Relaxed structures: amorphous As22Se49S29

A learned potential made each cell by melting and quenching, and DFT then relaxed it at 0 K.

A cell of the glass, with its volume free (22 As, 29 S and 49 Se atoms), relaxed in r2SCAN+rVV10:
100
Lattice="14.1633 0 0 0 14.1633 0 0 0 14.1633" pbc="T T T"
Se 1.606 7.006 0.109
S 7.95 3.465 0.447
As 10.766 5.442 0.435
S 4.67 9.949 0.457
Se 8.48 1.3 0.644
S 6.384 6.337 0.703
As 0.017 3.872 0.907
As 2.771 12.584 0.914
Se 12.307 2.302 1.072
S 12.945 7.743 1.597
As 6.543 10.044 1.694
Se 9.884 12.061 1.933
Se 1.56 0.17 2.135
S 6.467 12.317 2.069
Se 9.434 4.995 2.432
As 13.809 9.584 2.628
As 3.401 3.482 2.692
Se 10.156 9.84 2.706
Se 5.921 3.331 2.774
As 6.032 5.707 2.903
Se 2.806 11.243 2.899
S 0.668 3.97 2.984
Se 3.61 5.859 3.129
S 8.164 12.711 3.152
As 12.003 2.797 3.413
S 5.369 9.158 3.446
Se 10.022 1.412 3.517
As 0.941 12.605 3.681
Se 10.318 6.76 3.77
Se 11.96 10.054 4.246
Se 1.024 8.456 4.251
Se 13.587 1.333 4.627
S 4.429 0.847 4.782
Se 3.077 2.552 4.943
As 8.338 7.153 5.066
Se 6.695 9.74 5.117
Se 12.241 13.627 5.143
Se 6.498 1.395 5.497
Se 12.795 5.879 5.567
Se 9.741 1.976 5.745
Se 6.095 11.882 5.839
As 13.413 8.166 5.882
Se 1.88 13.095 5.876
Se 8.427 4.938 5.974
As 0.949 5.46 6.287
S 9.643 8.548 6.426
S 6.268 4.607 6.575
Se 0.761 11.227 6.75
Se 10.882 0.105 6.895
S 3.531 9.578 7.134
Se 4.906 7.877 7.405
As 4.525 11.551 7.659
Se 6.467 1.183 7.772
Se 0.721 3.581 7.783
Se 0.743 7.229 7.97
S 11.865 10.767 8.018
Se 10.162 7.405 8.21
Se 2.886 4.234 8.433
Se 6.277 3.597 8.454
As 13.628 12.139 8.572
Se 10.075 2.739 8.843
S 10.197 11.3 9.082
S 5.901 10.744 9.328
Se 4.462 7.261 9.635
As 2.314 6.193 9.704
S 8.626 8.102 9.666
S 9.159 4.462 9.818
Se 12.591 4.926 9.822
S 6.842 12.504 9.769
S 9.421 0.901 9.871
S 0.433 10.638 10.047
Se 2.371 11.587 10.478
Se 12.873 1.203 10.62
As 10.158 9.522 10.571
S 5.516 13.751 10.73
S 10.744 5.477 10.843
Se 1.679 13.714 11.182
Se 13.484 3.346 11.337
As 10.742 1.163 11.74
Se 12.448 12.072 11.655
As 4.281 2.471 11.775
Se 5.738 4.38 11.974
Se 13.195 8.2 12.181
S 8.866 10.403 12.271
Se 7.245 8.878 12.403
Se 5.316 10.187 12.466
S 2.486 3.61 12.56
S 10.786 13.207 12.583
S 7.987 0.728 12.736
S 14.146 6.376 12.906
Se 3.519 7.02 12.901
As 0.031 13.216 12.938
As 6.091 13.602 12.968
S 9.278 4.272 13.284
Se 4.596 1.115 13.785
Se 1.334 2.137 13.783
Se 0.991 11.297 13.941
As 4.654 5.164 13.993
S 10.002 7.509 13.999
As 11.816 8.864 14.131

A cell of the glass, with its volume free (22 As, 29 S and 49 Se atoms), relaxed in r2SCAN+rVV10:
100
Lattice="14.4111 0 0 0 14.4111 0 0 0 14.4111" pbc="T T T"
Se 1.536 1.633 0.208
S 2.818 3.52 0.281
S 8.6 7.981 0.604
As 5.897 10.234 0.554
Se 12.741 3.226 0.653
Se 6.638 12.533 0.931
Se 7.799 4.669 1.493
Se 5.059 7.095 1.504
Se 3.116 12.953 1.558
Se 10.407 11.715 1.741
Se 11.872 7.935 1.943
S 2.929 4.189 2.154
Se 0.896 5.263 2.446
Se 8.559 1.865 2.462
Se 4.036 0.418 2.571
Se 7.72 8.672 2.629
Se 11.981 5.75 2.814
Se 14.037 12.744 2.795
S 10.906 13.559 2.834
S 13.743 8.57 2.86
As 1.734 11.6 3.072
S 6.525 4.53 3.297
S 4.774 10.781 3.281
As 6.695 12.096 3.303
Se 3.622 7.588 3.362
Se 8.972 14.219 3.67
Se 1.369 2.281 4.184
Se 5.579 14.058 4.209
Se 9.103 7.842 4.296
As 7.54 2.807 4.423
As 5.23 8.964 4.551
S 14.036 1.055 4.799
Se 0.903 5.297 4.787
Se 13.219 11.908 4.819
S 10.302 9.614 4.97
Se 2.33 12.877 4.986
S 9.454 3.911 5.137
Se 11.928 6.354 5.107
As 13.329 8.342 5.109
Se 12.362 2.39 5.233
S 1.028 7.442 5.386
Se 3.23 1.929 5.578
Se 3.828 9.738 6.354
As 0.675 11.996 6.413
As 6.046 6.05 6.752
S 7.774 12.997 6.8
As 3.293 3.778 7.144
S 9.113 4.176 7.135
As 9.766 9.579 7.187
S 12.44 2.646 7.446
Se 5.702 3.74 7.362
As 8.163 0.713 7.543
Se 8.347 6.2 7.523
As 3.43 7.692 7.591
Se 11.203 11.473 7.59
S 4.341 13.405 7.57
Se 0.662 14.087 7.698
Se 11.222 7.79 8.127
S 11.92 0.806 8.17
Se 0.374 5.776 8.461
As 6.227 12.594 8.479
S 5.43 7.254 8.564
S 10.021 0.819 8.972
Se 2.976 2.291 9.013
S 2.574 8.857 9.325
As 0.409 8.101 9.355
Se 6.936 0.293 9.568
As 10.01 12.176 9.634
As 1.32 12.812 9.601
Se 3.747 13.521 9.769
As 11.629 9.238 10.098
Se 0.382 4.378 10.313
S 9.552 10.059 10.404
Se 8.068 3.252 10.647
Se 2.667 3.926 10.643
S 12.038 12.573 10.563
S 6.335 4.637 10.775
Se 10.007 4.551 10.777
S 0.593 14.391 11.044
Se 0.561 7.658 11.694
Se 12.947 6.498 11.916
As 11.5 14.359 11.925
S 11.358 8.038 12.008
As 3.54 11.1 12.315
Se 4.542 7.014 12.493
Se 1.12 11.077 12.451
As 6.714 5.766 12.695
Se 3.644 13.517 12.699
Se 9.379 13.499 12.766
S 6.923 9.918 12.917
As 1.213 13.454 13.028
Se 10.144 4.901 13.107
Se 14.203 2.456 13.331
S 8.758 9.597 13.807
As 10.958 11.953 13.812
S 12.499 13.616 13.86
Se 10.678 2.827 14.107
Se 6.37 3.915 14.184
S 3.561 6.476 14.336
S 3.707 10.202 14.377

A cell of the glass, with its volume free (22 As, 29 S and 49 Se atoms), relaxed in r2SCAN+rVV10:
100
Lattice="14.1784 0 0 0 14.1784 0 0 0 14.1784" pbc="T T T"
S 0.627 7.198 0.003
S 0.58 10.809 0.153
Se 6.682 2.186 0.651
Se 2.485 13.993 0.807
Se 11.753 5.341 0.949
Se 7.985 9.023 0.88
Se 0.321 12.772 1.027
Se 6.305 14.104 1.095
Se 4.295 6.385 1.18
As 3.418 8.657 1.409
S 8.73 2.521 1.645
S 10.33 6.775 1.759
As 13.695 6.532 1.864
S 11.346 10.757 1.883
S 1.476 1.041 2.449
S 0.77 4.716 2.415
S 5.027 9.961 2.377
Se 3.302 11.311 2.65
S 9.808 13.676 2.644
S 8.394 12.218 2.921
As 9.677 10.362 3.424
Se 8.878 1.362 3.469
Se 4.681 1.682 3.502
Se 2.516 7.876 3.515
Se 14.041 9.726 3.461
As 12.62 11.682 3.546
As 7.695 5.56 3.65
Se 12.207 3.287 4.087
S 1.582 14.075 4.082
Se 4.789 3.881 4.269
S 6.496 7.288 4.376
As 14.094 4.781 4.534
As 2.019 10.033 4.45
Se 9.745 5.801 5.038
S 11.074 11.044 5.109
Se 4.859 12.856 5.195
As 3.47 0.676 5.289
S 1.434 3.221 5.312
Se 6.929 3.914 5.252
S 11.598 0.26 5.513
Se 7.206 10.692 5.493
Se 3.141 6.294 6.178
Se 9.309 7.778 6.206
As 12.397 2.24 6.252
As 6.992 7.175 6.616
As 6.342 14.128 6.586
Se 0.053 12.518 6.709
S 1.647 7.775 6.782
Se 8.063 12.429 6.765
Se 6.036 9.293 7.179
Se 10.324 2.975 7.27
S 1.383 3.412 7.307
As 11.984 13.226 7.4
Se 12.238 5.853 7.455
Se 3.242 11.006 7.904
Se 3.08 4.847 7.98
Se 12.687 8.1 7.957
Se 4.825 2.223 8.572
S 9.67 9.883 8.612
As 2.485 8.796 8.741
As 1.477 12.365 8.745
S 6.818 3.203 8.758
Se 5.215 14.071 8.758
S 12.681 0.657 8.86
Se 4.496 7.735 9.092
Se 13.184 4.8 9.275
Se 13.888 10.785 9.263
As 10.951 2.024 9.419
S 9.955 6.409 9.509
S 9.137 0.599 9.606
As 10.994 8.424 9.766
As 8.444 11.117 10.09
S 2.032 2.074 10.758
Se 7.408 3.521 10.815
Se 11.362 5.44 10.87
Se 7.11 9.305 10.991
S 0.153 9.74 11.201
Se 8.302 1.347 11.473
S 0.655 0.886 11.586
S 3.661 10.232 11.601
S 2.663 6.214 11.777
Se 2.753 12.218 11.765
Se 3.932 1.605 11.9
S 4.474 5.294 11.975
Se 11.585 12.342 11.967
Se 6.289 12.753 11.984
Se 9.746 10.884 12.122
As 0.319 11.674 12.273
Se 13.908 4.234 12.513
As 5.742 10.474 12.615
Se 8.876 6.152 12.675
Se 11.594 1.838 12.882
As 5.455 6.872 13.329
As 13.951 2.065 13.453
As 1.685 5.283 13.617
Se 11.159 13.895 13.739
S 7.516 12.994 13.808
Se 3.309 2.164 14.008
Se 9.791 8.084 14.131
Se 7.264 5.525 14.16

A cell of the glass, with its volume free (22 As, 29 S and 49 Se atoms), relaxed in r2SCAN+rVV10:
100
Lattice="14.2812 0 0 0 14.2812 0 0 0 14.2812" pbc="T T T"
Se 7.517 7.714 0.01
Se 5.075 4.841 0.086
Se 2.265 7.967 0.119
Se 13.495 6.32 0.185
Se 12.113 3.002 0.281
Se 6.866 9.918 0.4
Se 11.915 12.384 0.535
Se 8.753 11.259 0.908
As 11.457 5.263 0.997
Se 7.179 0.821 1.142
Se 8.73 2.564 1.496
As 11.702 10.203 1.615
S 0.902 3.188 1.741
As 2.746 14.001 1.709
Se 1.135 12.228 1.89
As 7.606 6.607 2.19
S 13.749 9.403 2.294
Se 2.534 8.234 2.426
S 2.106 4.273 2.896
Se 9.494 7.927 2.901
Se 12.532 5.44 3.12
Se 4.127 6.722 3.218
S 5.652 3.799 3.344
Se 4.519 11.404 3.284
S 4.198 13.625 3.375
As 3.688 2.679 3.527
Se 6.121 7.936 3.494
Se 13.997 0.78 3.652
Se 12.848 8.592 4.091
As 7.734 11.127 4.173
S 12.597 12.058 4.175
As 0.501 12.844 4.156
Se 6.614 2.093 4.352
Se 8.758 13.302 4.603
As 10.586 5.092 4.708
Se 10.998 2.005 4.867
S 9.667 7.228 4.964
S 5.645 11.156 5.13
S 12.673 10.508 5.432
Se 2.089 9.902 5.544
As 12.918 0.957 5.828
Se 1.483 7.606 5.764
Se 3.411 3.113 5.897
Se 8.854 10.234 6.123
S 12.249 5.501 6.202
As 5.65 2.472 6.584
S 5.374 0.204 6.718
S 4.688 6.081 6.656
As 9.462 2.164 6.833
S 14.105 2.69 6.751
S 8.915 4.258 6.834
Se 6.24 7.634 6.826
As 8.765 12.529 6.909
S 2.882 6.852 7.279
Se 1.351 1.317 7.59
S 2.055 10.687 7.57
Se 11.03 12.753 7.658
As 11.264 5.264 8.223
S 0.049 10.553 8.213
Se 10.404 7.52 8.549
Se 11.088 2.054 8.701
S 5.554 14.034 8.697
As 6.545 10.473 8.815
Se 0.048 14.058 8.861
Se 13.59 5.647 9.074
Se 5.935 8.19 9.134
As 4.311 3.368 9.47
S 3.667 14.216 9.52
As 10.258 14.217 9.452
S 8.696 10.402 9.6
Se 2.713 5.139 9.82
As 8.84 6.872 10.272
Se 0.295 10.472 10.375
As 13.454 1.141 10.611
S 6.029 4.254 10.606
As 13.135 7.214 10.82
Se 5.34 11.186 10.811
Se 1.027 8.303 10.897
Se 3.806 1.577 11.01
S 11.806 13.928 11.103
Se 8.656 9.078 11.332
S 10.519 4.096 11.387
Se 7.673 14.171 11.772
S 3.041 5.492 11.937
S 0.757 0.167 12.077
As 5.276 5.799 12.076
S 9.153 2.895 12.241
Se 10.213 6.158 12.181
Se 13.764 5.423 12.314
Se 6.975 11.974 12.273
Se 2.588 11.423 13.05
Se 6.358 1.182 13.266
Se 3.761 9.374 13.298
As 10.399 11.212 13.322
S 0.735 1.063 13.831
S 11.405 9.247 13.82
Se 1.778 3.251 13.857
Se 3.918 13.071 14.02
As 10.185 1.758 14.05
S 4.025 2.94 14.204

A cell of the glass, with its volume free (22 As, 29 S and 49 Se atoms), relaxed in r2SCAN+rVV10:
100
Lattice="14.3367 0 0 0 14.3367 0 0 0 14.3367" pbc="T T T"
S 4.612 7.735 0.071
Se 0.954 11.738 0.191
Se 10.867 2.73 0.272
S 10.538 8.316 0.323
Se 3.192 9.427 0.392
Se 2.626 4.877 0.649
Se 11.011 5.008 0.757
As 8.58 9.206 1.106
As 7.897 3.887 1.388
S 4.257 6.292 1.427
Se 8.761 11.63 1.424
S 12.104 11.131 1.501
Se 14.2 10.278 1.648
Se 4.466 10.965 1.633
S 12.344 13.099 1.587
S 0.87 0.743 1.658
Se 7.474 6.24 1.699
Se 2.013 13.259 1.707
Se 5.673 2.988 1.764
As 0.404 6.36 1.914
Se 14.159 4.08 2.411
Se 6.574 1.142 2.884
S 12.732 7.078 2.903
As 11.973 4.972 3.011
Se 9.388 8.846 3.346
S 10.512 0.424 3.497
As 8.5 6.629 3.822
As 12.469 13.709 3.886
As 4.374 10.35 3.977
Se 3.545 0.691 4.081
Se 2.532 6.774 4.24
S 5.823 12.082 4.211
Se 6.637 7.877 4.81
Se 11.505 11.741 4.827
S 6.826 1.924 4.956
S 8.626 2.884 4.974
Se 13.489 10.441 4.996
S 1.593 0.477 5.127
Se 2.609 11.61 5.077
S 4.066 5.469 5.192
Se 10.203 1.438 5.5
As 4.346 13.213 5.553
S 1.133 7.563 5.763
As 13.736 6.093 5.93
As 1.418 2.539 6.018
Se 8.694 13.1 6.08
S 5.431 6.633 6.17
Se 7.834 10.877 6.369
Se 11.993 7.717 6.565
Se 13.644 1.886 7.045
S 13.147 9.542 6.971
Se 10.737 4.458 7.232
S 9.396 9.694 7.349
Se 8.951 5.877 7.823
S 2.611 2.36 7.942
Se 14.331 5.424 8.195
Se 4.109 9.759 8.221
S 6.73 0.816 8.376
S 1.939 9.458 8.435
As 8.294 13.506 8.417
S 5.727 4.299 8.824
S 3.392 13.066 8.836
Se 10.205 0.601 8.967
As 0.56 2.443 9.068
As 12.068 5.293 9.077
S 2.907 6.148 9.213
Se 7.804 4.589 9.473
Se 9.415 10.093 9.545
As 7.057 9.568 9.746
As 5.106 6.249 9.786
As 4.028 11.309 10.076
As 2.249 8.104 10.21
S 6.266 11.673 10.166
Se 12.24 3.16 10.253
As 2.982 0.329 10.401
Se 0.575 0.377 10.392
Se 6.874 0.835 10.562
Se 14.189 7.685 10.559
S 13.066 10.99 10.555
As 9.176 1.713 10.84
Se 1.079 4.186 11.804
Se 12.374 12.495 11.953
S 4.886 5.614 12.052
Se 6.853 9.149 12.089
Se 13.859 9.461 12.053
As 8.878 12.704 12.069
As 13.065 4.155 12.32
Se 8.025 7.124 12.36
Se 3.299 13.365 12.432
Se 5.774 3.669 12.456
Se 10.212 7.972 12.486
S 9.599 0.436 12.647
S 10.625 11.603 12.982
As 1.666 6.163 13.115
Se 7.976 3.875 13.261
Se 12.937 2.108 13.588
Se 3.691 1.008 13.68
Se 7.387 12.273 13.994
Se 1.545 1.814 14.062
S 14.037 6.699 14.084

A cell of the glass, with its volume free (22 As, 29 S and 49 Se atoms), relaxed in r2SCAN+rVV10:
100
Lattice="14.3161 0 0 0 14.3161 0 0 0 14.3161" pbc="T T T"
Se 7.296 3.28 0
Se 9.507 8.616 0.039
Se 2.073 2.952 0.159
S 4.469 12.02 0.266
Se 12.719 10.492 0.484
Se 14.219 5.6 0.587
S 8.309 0.394 1.393
As 5.515 7.708 1.65
Se 3.395 8.925 1.608
Se 6.174 0.301 1.848
As 5.935 11.912 1.791
S 10.927 12.98 1.829
Se 6.452 4.079 2.021
S 11.578 4.251 1.992
Se 2.995 0.313 2.477
As 2.719 12.212 2.647
S 12.802 1.279 2.674
Se 13.458 10.143 2.674
S 12.641 13.56 2.826
Se 2.061 7.546 2.872
As 12.189 8.122 3.088
Se 6.859 9.177 3.119
S 10.2 3.516 3.228
As 9.451 14.027 3.255
Se 13.473 4.58 3.379
S 10.312 9.348 3.408
Se 5.921 2.138 3.58
Se 8.701 7.778 3.628
S 4.687 11.722 3.67
S 8.034 12.533 4.214
As 11.407 1.885 4.404
As 1.739 0.554 4.574
S 7.61 1.889 4.77
Se 1.572 12.495 4.812
S 5.297 4.825 4.889
S 1.892 8.591 4.911
S 12.687 8.175 5.336
Se 12.675 3.756 5.377
Se 3.251 5.086 5.551
Se 0.334 7.218 5.608
Se 12.502 11.643 6.072
Se 9.196 12.404 6.095
S 3.303 1.045 6.194
Se 5.626 8.003 6.217
S 8.194 5.351 6.311
Se 13.006 13.926 6.306
Se 9.153 8.724 6.603
As 6.423 4.016 6.748
As 3.904 6.733 7.307
Se 1.991 2.341 7.378
As 7.508 7.175 7.504
Se 14.063 10.737 7.548
S 4.764 11.955 7.605
S 10.052 1.319 7.677
Se 8.544 14.005 7.72
S 3.316 10.593 7.844
S 5.253 5.207 8.332
As 11.82 0.035 8.385
Se 6.696 11.192 8.422
Se 9.553 9.717 8.718
As 0.889 0.692 8.842
S 13.187 1.768 8.914
S 11.41 4.329 9.346
Se 10.173 6.126 9.348
Se 1.049 7.913 9.27
S 12.928 10.702 9.444
Se 11.659 8.914 9.508
Se 1.736 5.683 9.621
Se 2.327 11.15 9.793
Se 5.793 2.176 9.863
Se 4.412 8.188 10.499
S 1.759 1.72 10.65
Se 6.166 11.081 10.734
As 8.48 5.232 10.806
Se 7.658 1.434 11.014
As 3.765 5.963 11.008
As 2.24 9.095 11.038
Se 9.489 12.81 10.952
S 5.189 13 11.082
S 7.796 7.347 11.342
As 12.078 4.205 11.53
Se 13.049 6.434 11.548
Se 14.017 13.047 11.631
As 4.524 2.958 11.765
S 10.738 0.326 11.895
Se 10.152 10.989 12.08
As 1.554 0.138 12.319
As 6.614 14.074 12.443
Se 9.99 4.551 12.648
S 6.072 4.333 12.837
As 1.053 4.635 13.018
Se 2.693 6.394 13.13
Se 12.22 13.682 13.082
Se 4.687 1.063 13.167
Se 14.012 9.056 13.473
As 7.737 7.101 13.586
As 12.639 7.087 13.801
S 5.945 8.435 13.872
Se 0.336 1.439 13.97
Se 8.751 10.771 14.061
